Relaxed structures from a DFT study of these cases:
- an O vacancy near the interface of amorphous HfO2 on amorphous InGaZn4O7
- an O vacancy with added 2 H near the interface of amorphous HfO2 on amorphous InGaZn4O7

They can include metastable forms and reference structures, such as a clean host or a free molecule. Learned potentials proposed many of the starting structures, and made any amorphous part.

A periodic cell (Ga11H2Hf40In11O156Zn44, charge +4), relaxed in r2SCAN:
264
Lattice="11 0 0 0 11 0 0 0 26.5684" pbc="T T T"
O 4.399 8.593 0.077
O 2.931 6.465 0.636
O 10.928 7.124 0.587
In 1.464 2.586 0.751
O 6.752 8.939 0.909
O 9.684 9.498 0.909
Zn 0.076 10.838 0.994
Zn 7.291 7.079 1.11
O 1.847 10.002 1.159
O 6.128 5.513 1.327
Zn 2.805 8.376 1.32
Zn 5.902 1.78 1.394
O 1.336 4.5 1.435
O 5.199 10.964 1.477
In 7.946 10.489 1.6
Zn 3.311 0.077 1.932
Zn 4.37 5.987 1.939
O 10.834 1.586 1.965
Zn 10.125 7.933 2.184
O 7.756 1.417 2.322
O 2.588 1.838 2.362
Zn 5.479 9.155 2.476
O 8.88 4.096 2.58
Ga 9.273 2.333 2.721
O 5.403 3.14 2.656
Zn 6.899 4.299 2.659
O 8.387 7.227 2.781
O 4.154 7.817 2.785
Zn 1.459 5.166 3.188
Zn 0.955 1.769 3.642
O 3.427 5.411 3.614
O 0.093 6.474 3.63
O 7.011 9.915 3.573
In 3.676 3.149 3.692
O 3.954 10.566 3.808
O 10.244 9.151 3.896
In 9.023 5.639 4.032
Zn 5.74 0.257 4.294
O 1.668 3.459 4.346
Zn 8.159 8.612 4.406
O 9.918 1.818 4.468
Ga 3.605 7.097 4.469
O 7.094 4.741 4.597
Ga 0.376 7.919 4.738
O 2.168 8.345 4.674
Zn 10.066 10.904 4.689
Ga 2.742 10.08 5.032
O 1.266 0.315 5.133
O 4.881 2 5.101
Zn 6.257 3.277 5.447
O 8.165 7.11 5.641
O 4.972 7.345 5.657
Zn 0.977 4.554 5.801
O 9.988 4.861 5.776
Zn 6.45 6.095 5.902
Zn 9.512 2.976 6.046
O 8.918 10.299 6.141
O 2.247 5.895 6.316
O 6.089 10.797 6.272
O 10.918 7.812 6.501
Zn 5.472 8.96 6.566
Ga 1.102 1.321 6.703
O 3.59 9.918 6.682
Zn 4.551 1.027 6.754
O 7.787 2.3 6.763
Ga 7.699 0.403 6.939
O 0.387 2.976 6.934
O 5.506 4.555 6.92
In 9.429 6.403 7.189
Zn 3.771 5.252 7.326
Zn 10.245 9.482 7.333
O 2.713 1.189 7.635
Zn 1.615 7.151 7.658
O 10.92 0.35 7.78
O 7.881 5.32 8.158
O 6.424 8.143 8.178
Ga 2.675 10.326 8.291
O 5.281 1.943 8.407
In 6.742 3.493 8.355
O 1.533 8.877 8.474
Zn 0.806 4.07 8.568
O 10.979 5.852 8.646
O 7.55 0.038 8.787
O 2.764 4.131 8.809
O 3.545 6.739 8.765
O 9.626 8.441 8.933
Zn 3.463 2.39 9.102
Zn 4.643 8.234 9.152
O 4.207 10.116 9.449
Ga 0.194 1.066 9.47
Zn 5.679 0.446 9.565
In 6.732 6.225 9.607
In 7.734 9.07 9.576
O 1.694 0.049 9.854
O 0.287 2.774 9.885
In 0.302 9.319 10.135
O 5.52 4.56 10.221
Zn 8.27 1.164 10.306
O 7.816 3.048 10.251
Ga 10.295 6.332 10.307
In 3.529 5.389 10.359
O 9.962 0.135 10.535
O 5.84 7.771 10.666
O 3.819 1.713 10.94
O 8.468 6.285 10.858
O 0.323 7.566 11.177
O 6.537 0.861 11.273
In 3.302 10.733 11.325
Zn 6.112 2.821 11.437
Zn 8.683 4.319 11.468
O 10.567 4.902 11.522
O 8.11 9.172 11.597
Zn 0.669 3.296 11.67
O 2.379 4.402 11.915
O 3.555 6.807 12.043
O 1.615 9.82 12.14
Zn 3.475 2.897 12.349
Zn 1.93 7.927 12.273
Zn 9.363 10.465 12.271
Ga 5.107 7.807 12.38
Zn 8.156 7.469 12.548
O 4.639 9.61 12.531
Zn 6.476 10.722 12.873
O 10.96 2.231 13.099
O 5.32 3.387 13.205
Zn 0.021 5.633 13.224
O 8.264 3.853 13.338
O 6.386 6.842 13.308
O 8.401 0.661 13.528
Zn 2.858 5.522 13.464
Ga 9.181 2.308 13.811
Zn 6.507 4.841 13.848
O 10.22 9.711 13.844
O 9.416 6.672 13.879
O 1.389 6.976 13.862
Zn 1.073 10.511 13.871
O 2.747 2.492 14.113
O 7.092 9.366 14.233
O 5.295 0.617 14.275
Zn 10.748 7.981 14.486
Zn 4.225 9.951 14.583
O 10.889 4.449 14.786
Hf 4.536 2.319 14.929
O 4.441 7.966 14.89
Hf 0.841 2.591 15.028
O 2.34 9.534 15.023
Hf 8.704 10.208 15.191
H 6.79 0.825 15.342
O 2.987 5.497 15.318
O 1.097 0.668 15.419
Hf 6.452 7.75 15.439
Hf 9.201 5.306 15.515
O 7.17 5.787 15.452
O 9.815 1.999 15.556
Hf 2.581 7.519 15.789
O 7.353 0.704 16.147
O 5.045 3.864 16.1
O 8.457 8.273 16.055
O 8.156 3.823 16.348
O 0.623 7.95 16.254
O 10.148 10.038 16.558
O 4.338 1.115 16.676
O 1.817 3.226 16.714
O 5.817 9.323 16.84
Hf 1.312 10.27 16.921
Hf 3.305 4.624 17.146
O 5.705 6.739 17.138
H 3.483 1.099 17.217
O 9.749 6.082 17.249
Hf 8.812 2.167 17.405
O 2.899 8.989 17.384
Hf 6.579 4.805 17.465
Hf 9.979 8.112 17.476
O 3.09 6.549 17.641
Hf 5.894 0.187 17.78
O 2.067 0.78 17.995
Hf 4.615 8.11 18.122
O 10.229 3.538 18.195
O 10.327 1.021 18.266
O 7.261 3.028 18.449
O 4.82 4.407 18.544
Hf 0.921 2.336 18.552
O 7.714 0.509 18.666
O 0.247 9.419 18.668
O 7.667 5.89 18.874
O 8.651 8.745 18.89
O 4.939 9.969 19.044
O 2.289 3.994 19.128
O 5.188 1.555 19.299
Hf 9.531 5.173 19.322
O 0.358 6.811 19.411
Hf 9.447 10.617 19.592
O 5.572 7.493 19.84
Hf 4.186 3.3 20.149
Hf 7.633 7.69 20.296
Hf 7.218 2.093 20.388
Hf 1.692 5.582 20.412
Hf 1.098 8.728 20.377
O 0.655 1.989 20.502
O 8.648 3.714 20.509
Hf 4.389 0.015 20.64
O 2.441 10.28 20.614
O 2.719 7.438 20.719
O 9.022 1.193 20.76
O 10.908 4.653 20.849
O 9.004 6.471 20.996
O 5.892 3.498 21.127
O 10.916 10.323 21.06
O 3.334 1.7 21.169
O 8.384 9.552 21.259
O 6.257 0.508 21.387
O 3.438 4.8 21.373
Hf 10.063 2.766 21.625
Hf 4.687 7.41 21.717
Hf 1.585 0.719 21.899
O 4.75 9.48 21.924
O 0.032 7.923 22.053
O 6.741 7.985 22.151
O 1.361 5.802 22.481
O 5.724 5.904 22.633
O 7.786 2.508 22.663
Hf 10.093 5.964 22.662
Hf 6.683 10.021 22.679
O 1.503 3.015 22.786
Hf 9.99 9.83 22.898
O 10.783 1.079 22.957
Hf 6.51 4.085 23.028
O 1.486 9.7 23.091
O 10.213 3.952 23.295
Hf 2.773 4.374 23.312
O 3.613 7.458 23.424
O 8.211 5.459 23.488
Hf 1.583 7.655 23.495
O 4.601 3.423 23.616
O 8.336 10.828 23.584
O 8.953 8.129 23.717
O 2.449 0.875 23.787
Hf 7.103 7.088 24.115
O 5.74 0.596 24.21
Hf 0.431 2.416 24.5
O 6.162 8.912 24.486
Hf 7.743 1.458 24.638
O 10.962 6.702 24.552
Hf 4.097 1.803 24.842
O 2.445 5.707 24.826
O 10.717 9.735 24.862
O 7.158 3.53 25.01
Zn 9.096 4.09 25.023
Hf 1.841 10.384 25.106
O 9.51 2.06 25.172
O 5.615 6.074 25.243
O 2.382 3.027 25.306
O 2.081 8.354 25.339
Hf 3.927 7.114 25.462
Hf 9.841 8.109 25.696
O 3.69 0.014 25.812
O 10.981 4.078 25.791
O 8.166 7.03 25.922
O 0.853 0.962 26.034
Hf 5.59 10.15 26.05
O 7.286 0.375 26.311
Zn 5.873 4.366 26.281
O 5.011 2.61 26.414
Hf 1.073 5.686 26.384

A periodic cell (Ga11H2Hf40In11O156Zn44, charge +4), relaxed in r2SCAN:
264
Lattice="11 0 0 0 11 0 0 0 26.5684" pbc="T T T"
O 4.369 8.578 0.131
O 10.917 7.095 0.574
O 2.918 6.447 0.667
In 1.497 2.511 0.799
O 6.739 8.915 0.917
O 9.691 9.471 0.89
Zn 0.113 10.782 1.028
Zn 7.298 7.059 1.106
O 6.136 5.496 1.33
Zn 5.906 1.749 1.4
Zn 2.799 8.335 1.404
O 1.832 9.947 1.389
O 1.314 4.445 1.455
O 5.189 10.938 1.506
In 7.954 10.457 1.589
Zn 3.321 0.025 2.037
O 10.864 1.542 1.987
Zn 4.387 5.979 1.97
Zn 10.162 7.92 2.183
O 7.772 1.378 2.333
O 2.617 1.802 2.419
Zn 5.486 9.113 2.507
O 5.418 3.125 2.641
O 8.904 4.049 2.568
Zn 6.924 4.267 2.644
Ga 9.297 2.285 2.729
O 8.421 7.191 2.764
O 4.165 7.776 2.859
Zn 1.486 5.129 3.196
O 3.45 5.369 3.633
O 0.136 6.465 3.637
O 7.05 9.874 3.571
Zn 0.977 1.741 3.679
In 3.716 3.123 3.717
O 10.254 9.12 3.908
O 4.016 10.533 3.888
In 9.069 5.6 4.001
Zn 5.815 0.23 4.302
O 1.705 3.433 4.375
Zn 8.202 8.57 4.388
O 9.947 1.776 4.479
O 7.136 4.706 4.584
Ga 3.578 7.036 4.552
O 2.182 8.342 4.725
Zn 10.111 10.861 4.739
Ga 0.394 7.907 4.763
O 4.952 1.974 5.098
Ga 2.782 10.056 5.095
O 1.299 0.287 5.17
Zn 6.316 3.25 5.465
O 8.196 7.072 5.627
O 10.048 4.831 5.743
O 4.981 7.309 5.709
Zn 1.057 4.56 5.82
Zn 6.474 6.075 5.846
Zn 9.571 2.949 6.047
O 9.012 10.253 6.219
O 2.318 5.957 6.271
O 6.166 10.747 6.28
O 10.945 7.794 6.537
Zn 5.511 8.927 6.595
Zn 4.597 0.963 6.722
Ga 1.142 1.318 6.723
O 7.854 2.267 6.772
O 3.641 9.913 6.753
O 0.436 2.979 6.935
O 5.557 4.567 6.928
Ga 7.769 0.364 6.959
In 9.471 6.343 7.149
Zn 3.825 5.306 7.328
Zn 10.342 9.455 7.452
O 2.766 1.197 7.629
Zn 1.648 7.176 7.699
O 10.978 0.356 7.821
O 7.968 5.278 8.184
O 6.459 8.129 8.229
O 5.363 1.916 8.33
In 6.799 3.478 8.348
Ga 2.718 10.377 8.37
O 1.53 8.95 8.503
Zn 0.806 4.074 8.582
O 0.026 5.88 8.631
O 2.767 4.162 8.736
O 3.533 6.771 8.8
O 7.612 10.991 8.81
Zn 3.559 2.459 8.999
O 9.705 8.429 9.097
Zn 4.649 8.252 9.219
Zn 5.72 0.419 9.49
Ga 0.232 1.083 9.498
In 6.713 6.229 9.526
O 4.23 10.13 9.532
In 7.79 9.038 9.649
O 1.778 0.168 9.941
O 0.146 2.806 9.862
O 5.516 4.586 10.161
Zn 8.286 1.177 10.305
O 7.745 3.026 10.293
Ga 10.283 6.434 10.256
In 0.453 9.361 10.275
In 3.521 5.347 10.364
O 9.992 0.135 10.557
O 5.886 7.757 10.694
O 4.009 1.892 10.816
O 8.443 6.351 10.818
O 6.549 0.771 11.241
O 0.37 7.546 11.223
Zn 5.914 2.72 11.365
Zn 8.642 4.335 11.422
O 10.503 4.956 11.473
In 3.439 10.864 11.466
Zn 0.584 3.351 11.631
O 8.061 9.218 11.749
O 2.343 4.331 11.831
O 3.603 6.688 12.102
O 1.725 9.758 12.116
Zn 3.152 2.632 12.343
Zn 2.018 7.86 12.309
Zn 9.425 10.55 12.288
Ga 5.116 7.72 12.39
Zn 8.188 7.379 12.532
Zn 6.579 10.378 12.547
O 4.744 9.528 12.564
O 0.015 2.251 13.101
Zn 10.993 5.66 13.175
O 5.487 3.227 13.288
O 3.642 0.839 13.385
O 8.362 3.929 13.362
O 6.439 6.954 13.411
Zn 2.791 5.294 13.533
O 8.443 0.71 13.56
Ga 9.249 2.357 13.814
O 10.301 9.761 13.816
Zn 1.177 10.643 13.803
Zn 6.573 4.734 13.921
O 9.436 6.716 13.89
O 1.42 6.893 13.859
O 2.688 3.146 14.216
Zn 10.848 8.014 14.435
O 6.814 9.754 14.458
Zn 3.978 10.063 14.499
Hf 4.452 2.295 14.777
O 10.876 4.504 14.785
O 4.44 8.126 15.008
O 2.162 9.462 15.015
H 6.245 10.359 14.976
Hf 0.862 2.694 15.086
Hf 8.874 10.293 15.209
O 1.297 0.777 15.389
H 7.22 1.189 15.443
O 3.121 5.598 15.368
Hf 9.19 5.333 15.504
O 7.134 5.777 15.482
Hf 6.396 7.741 15.537
O 9.871 2.005 15.569
O 4.968 0.622 15.828
Hf 2.564 7.525 15.816
O 8.477 8.389 15.915
O 4.924 3.681 16.14
O 7.585 0.758 16.229
O 8.149 3.813 16.312
O 0.581 7.786 16.25
O 10.277 10.082 16.525
O 1.732 3.318 16.802
Hf 1.382 10.357 16.939
O 5.984 9.222 17.012
Hf 3.287 4.641 17.148
O 5.612 6.684 17.113
O 9.629 6.122 17.263
Hf 8.829 2.208 17.429
O 2.892 9.026 17.368
Hf 6.559 4.781 17.476
Hf 10.009 8.124 17.458
Hf 5.861 0.188 17.689
O 3.037 6.567 17.713
O 2.014 0.833 18.058
Hf 4.575 8.103 18.149
O 10.214 3.591 18.216
O 10.281 1.042 18.307
O 7.232 3.013 18.427
O 4.8 4.437 18.549
Hf 0.899 2.369 18.604
O 0.245 9.422 18.648
O 7.638 0.479 18.698
O 7.591 5.859 18.87
O 8.645 8.732 18.861
O 4.811 10.018 18.96
O 5.107 1.575 19.181
O 2.26 4.008 19.183
Hf 9.483 5.207 19.332
O 0.288 6.819 19.388
Hf 9.384 10.621 19.593
O 5.543 7.519 19.843
Hf 4.147 3.32 20.131
Hf 7.595 7.74 20.305
Hf 7.168 2.076 20.352
Hf 1.645 5.616 20.398
Hf 1.055 8.761 20.382
O 8.59 3.716 20.494
Hf 4.318 0.034 20.57
O 0.589 2.041 20.559
O 2.373 10.317 20.587
O 2.672 7.474 20.7
O 8.956 1.185 20.772
O 10.846 4.694 20.877
O 8.937 6.494 20.998
O 3.283 1.726 21.127
O 5.851 3.466 21.128
O 10.856 10.34 21.061
O 8.322 9.559 21.234
O 3.445 4.881 21.346
O 6.171 0.527 21.354
Hf 9.963 2.774 21.652
Hf 4.639 7.405 21.714
Hf 1.542 0.746 21.89
O 4.672 9.492 21.879
O 10.983 7.936 22.05
O 6.675 8.021 22.163
O 1.342 5.834 22.468
O 5.713 5.905 22.625
O 7.787 2.512 22.666
Hf 10.062 5.97 22.654
Hf 6.564 10.063 22.697
O 1.555 3.069 22.868
Hf 9.917 9.826 22.886
O 10.769 1.103 22.976
Hf 6.495 4.08 23.017
O 1.498 9.702 23.044
O 10.199 3.956 23.304
Hf 2.804 4.456 23.276
O 3.569 7.398 23.417
O 8.182 5.458 23.48
Hf 1.538 7.673 23.493
O 4.583 3.434 23.635
O 8.273 10.824 23.567
O 8.906 8.123 23.708
O 2.444 0.888 23.76
Hf 7.059 7.09 24.102
O 5.706 0.579 24.196
Hf 0.426 2.433 24.531
O 10.941 6.698 24.537
O 6.078 8.9 24.497
Hf 7.719 1.454 24.655
O 10.707 9.692 24.807
Hf 4.067 1.813 24.857
O 2.426 5.679 24.862
O 7.14 3.53 25
Zn 9.071 4.092 25.02
Hf 1.822 10.396 25.035
O 9.487 2.047 25.172
O 5.577 6.076 25.245
O 2.084 8.381 25.324
O 2.361 2.959 25.43
Hf 3.888 7.119 25.486
Hf 9.822 8.085 25.684
O 3.651 0 25.811
O 10.94 4.075 25.793
O 8.143 7.017 25.905
O 0.824 0.901 26.036
Hf 5.545 10.134 26.08
O 7.254 0.356 26.315
Zn 5.858 4.364 26.279
O 5.038 2.583 26.408
Hf 1.059 5.635 26.415

A periodic cell (Ga11H2Hf40In11O156Zn44, charge +4), relaxed in r2SCAN:
264
Lattice="11 0 0 0 11 0 0 0 26.5684" pbc="T T T"
O 4.358 8.6 0.165
O 10.928 7.097 0.566
O 2.92 6.459 0.676
In 1.49 2.488 0.822
O 6.745 8.914 0.914
O 9.7 9.47 0.863
Zn 0.147 10.753 1.022
Zn 7.303 7.057 1.095
O 6.139 5.487 1.341
Zn 5.933 1.754 1.416
Zn 2.792 8.331 1.431
O 1.327 4.435 1.457
O 5.193 10.945 1.523
O 1.809 9.919 1.568
In 7.967 10.452 1.581
O 10.881 1.522 1.99
Zn 4.39 5.987 1.962
Zn 3.334 0.006 2.064
Zn 10.169 7.921 2.165
O 7.798 1.366 2.342
O 2.635 1.789 2.431
Zn 5.495 9.106 2.5
O 8.935 4.04 2.574
Zn 6.964 4.28 2.621
Ga 9.32 2.274 2.725
O 5.505 3.071 2.767
O 8.434 7.179 2.757
O 4.189 7.759 2.877
Zn 1.496 5.116 3.193
O 3.464 5.346 3.626
O 0.15 6.449 3.636
O 7.067 9.869 3.569
Zn 0.993 1.71 3.684
In 3.712 3.111 3.708
O 10.261 9.101 3.899
O 4.043 10.501 3.907
In 9.097 5.598 4.001
Zn 5.824 0.214 4.306
O 1.703 3.417 4.372
Zn 8.207 8.552 4.372
O 9.97 1.751 4.473
O 7.166 4.716 4.582
Ga 3.596 7.011 4.554
Ga 0.415 7.897 4.745
O 2.204 8.319 4.738
Zn 10.111 10.839 4.723
O 4.916 1.94 5.129
Ga 2.798 10.033 5.101
O 1.316 0.261 5.173
Zn 6.255 3.253 5.303
O 8.21 7.072 5.63
O 4.986 7.274 5.726
Zn 1.058 4.546 5.812
O 10.052 4.822 5.755
Zn 6.495 6.061 5.861
Zn 9.591 2.932 6.022
O 9.032 10.223 6.22
O 2.326 5.931 6.265
O 6.173 10.718 6.285
O 10.979 7.775 6.522
Zn 5.498 8.904 6.59
Ga 1.158 1.298 6.716
O 7.891 2.213 6.734
Zn 4.622 0.938 6.757
O 3.648 9.892 6.77
Ga 7.783 0.328 6.945
O 0.446 2.955 6.925
O 5.54 4.524 6.89
In 9.478 6.351 7.153
Zn 3.822 5.274 7.324
Zn 10.389 9.436 7.424
O 2.777 1.181 7.634
Zn 1.661 7.159 7.686
O 0.001 0.33 7.82
In 6.845 3.429 8.203
O 7.932 5.279 8.156
O 6.421 8.084 8.228
O 5.379 1.887 8.388
Ga 2.731 10.371 8.381
O 1.547 8.936 8.514
Zn 0.785 4.053 8.565
O 0.02 5.858 8.629
O 2.747 4.132 8.741
O 3.516 6.738 8.792
O 7.596 10.957 8.804
Zn 3.55 2.435 9.002
O 9.713 8.35 9.026
Zn 4.618 8.23 9.231
Zn 5.745 0.374 9.549
Ga 0.234 1.074 9.493
In 6.662 6.174 9.532
In 7.808 8.977 9.552
O 4.236 10.117 9.559
O 0.077 2.797 9.842
O 1.788 0.173 9.946
O 7.717 2.974 10.164
O 5.459 4.557 10.234
Ga 10.249 6.453 10.23
Zn 8.298 1.139 10.271
In 0.455 9.361 10.262
In 3.466 5.33 10.369
O 9.994 0.1 10.533
O 5.803 7.672 10.703
O 3.991 1.874 10.836
O 8.406 6.341 10.791
Zn 5.831 2.725 11.109
O 0.305 7.567 11.225
Zn 8.623 4.304 11.264
O 6.597 0.746 11.355
O 10.462 4.962 11.454
In 3.42 10.825 11.5
Zn 0.577 3.381 11.585
O 8.058 9.179 11.618
O 2.345 4.272 11.843
O 3.501 6.662 12.099
O 1.674 9.774 12.131
Zn 1.946 7.878 12.338
Zn 9.419 10.439 12.254
Zn 3.063 2.539 12.381
Ga 5.03 7.644 12.398
Zn 8.151 7.412 12.528
Zn 6.517 10.149 12.548
O 4.684 9.457 12.557
H 7.681 1.106 12.835
O 0.097 2.286 13.084
O 8.174 3.798 13.14
Zn 10.887 5.693 13.171
O 8.493 0.923 13.348
H 6.677 2.906 13.33
O 3.702 0.83 13.394
O 5.711 3.12 13.36
O 6.384 6.845 13.355
Zn 2.721 5.305 13.532
Ga 9.377 2.581 13.846
O 1.34 6.868 13.835
O 10.222 9.848 13.842
Zn 1.093 10.641 13.843
Zn 6.692 4.964 13.879
O 9.383 6.766 13.91
O 2.751 3.144 14.244
O 7.111 9.476 14.279
Zn 10.797 8.099 14.478
Zn 4.003 10.066 14.615
O 10.656 4.409 14.704
Hf 4.46 2.23 14.869
O 4.431 8.14 14.983
O 2.091 9.438 15.021
Hf 0.892 2.706 15.098
Hf 8.716 10.238 15.327
O 1.371 0.821 15.379
O 3.091 5.62 15.36
O 9.9 1.956 15.517
O 7.203 5.868 15.529
Hf 6.424 7.831 15.513
Hf 9.232 5.51 15.664
Hf 2.51 7.532 15.828
O 4.751 0.619 15.966
O 4.923 3.701 16.118
O 8.504 8.326 16.12
O 0.512 7.516 16.216
O 7.638 0.626 16.328
O 8.22 3.883 16.274
O 10.39 9.953 16.458
O 1.674 3.413 16.792
O 5.976 9.224 16.986
Hf 1.394 10.432 16.971
Hf 3.275 4.679 17.149
O 5.57 6.691 17.091
Hf 8.759 2.152 17.313
O 2.858 9.036 17.363
Hf 6.538 4.806 17.46
O 9.641 6.131 17.473
Hf 5.927 0.181 17.64
Hf 10.124 8.141 17.579
O 3.006 6.583 17.731
O 1.978 0.943 18.06
Hf 4.57 8.111 18.143
O 10.158 3.581 18.231
O 10.223 1.051 18.269
O 7.23 3.014 18.375
O 4.787 4.443 18.53
Hf 0.836 2.449 18.625
O 0.297 9.525 18.676
O 7.59 0.478 18.847
O 7.503 5.844 18.903
O 8.69 8.765 18.917
O 4.84 10.029 18.941
O 5.115 1.598 19.189
O 2.24 4.045 19.179
Hf 9.37 5.139 19.373
O 0.38 6.991 19.407
Hf 9.383 10.672 19.61
O 5.54 7.543 19.84
Hf 4.147 3.332 20.117
Hf 7.151 2.055 20.332
Hf 7.588 7.777 20.316
Hf 1.642 5.681 20.373
Hf 1.077 8.811 20.418
Hf 4.33 0.06 20.539
O 8.528 3.698 20.538
O 2.382 10.384 20.55
O 0.563 2.077 20.575
O 2.695 7.524 20.721
O 8.947 1.193 20.833
O 10.825 4.745 20.851
O 8.926 6.516 20.99
O 3.279 1.758 21.122
O 5.838 3.463 21.136
O 10.853 10.376 21.09
O 3.461 4.947 21.307
O 8.303 9.581 21.277
O 6.144 0.563 21.402
Hf 9.939 2.776 21.689
Hf 4.634 7.418 21.711
Hf 1.556 0.779 21.877
O 4.665 9.507 21.867
O 10.964 7.978 22.079
O 6.662 8.035 22.175
O 1.337 5.879 22.444
O 5.708 5.91 22.647
Hf 10.063 5.998 22.647
O 7.8 2.517 22.719
Hf 6.526 10.083 22.721
O 1.599 3.141 22.909
Hf 9.863 9.837 22.867
O 10.788 1.148 22.989
Hf 6.497 4.08 23.014
O 1.601 9.713 22.995
Hf 2.848 4.539 23.239
O 10.215 3.985 23.306
O 3.561 7.374 23.417
O 8.179 5.465 23.472
Hf 1.532 7.705 23.495
O 8.248 10.825 23.609
O 4.585 3.459 23.664
O 8.889 8.121 23.712
O 2.448 0.941 23.753
Hf 7.045 7.091 24.1
O 5.691 0.59 24.238
Hf 0.449 2.464 24.542
O 10.946 6.701 24.535
O 6.039 8.897 24.514
Hf 7.725 1.476 24.677
O 10.744 9.657 24.744
Hf 4.056 1.849 24.89
O 2.435 5.683 24.874
O 7.136 3.548 25.017
Zn 9.069 4.112 25.014
Hf 1.831 10.421 24.978
O 9.497 2.064 25.177
O 5.571 6.101 25.273
O 2.103 8.416 25.321
O 2.354 2.943 25.503
Hf 3.885 7.151 25.495
Hf 9.827 8.082 25.669
O 3.628 0.017 25.826
O 10.93 4.087 25.802
O 8.153 7.005 25.902
O 0.819 0.873 26.031
Hf 5.532 10.154 26.089
O 7.241 0.377 26.341
Zn 5.849 4.381 26.27
Hf 1.066 5.627 26.418
O 5.03 2.605 26.458
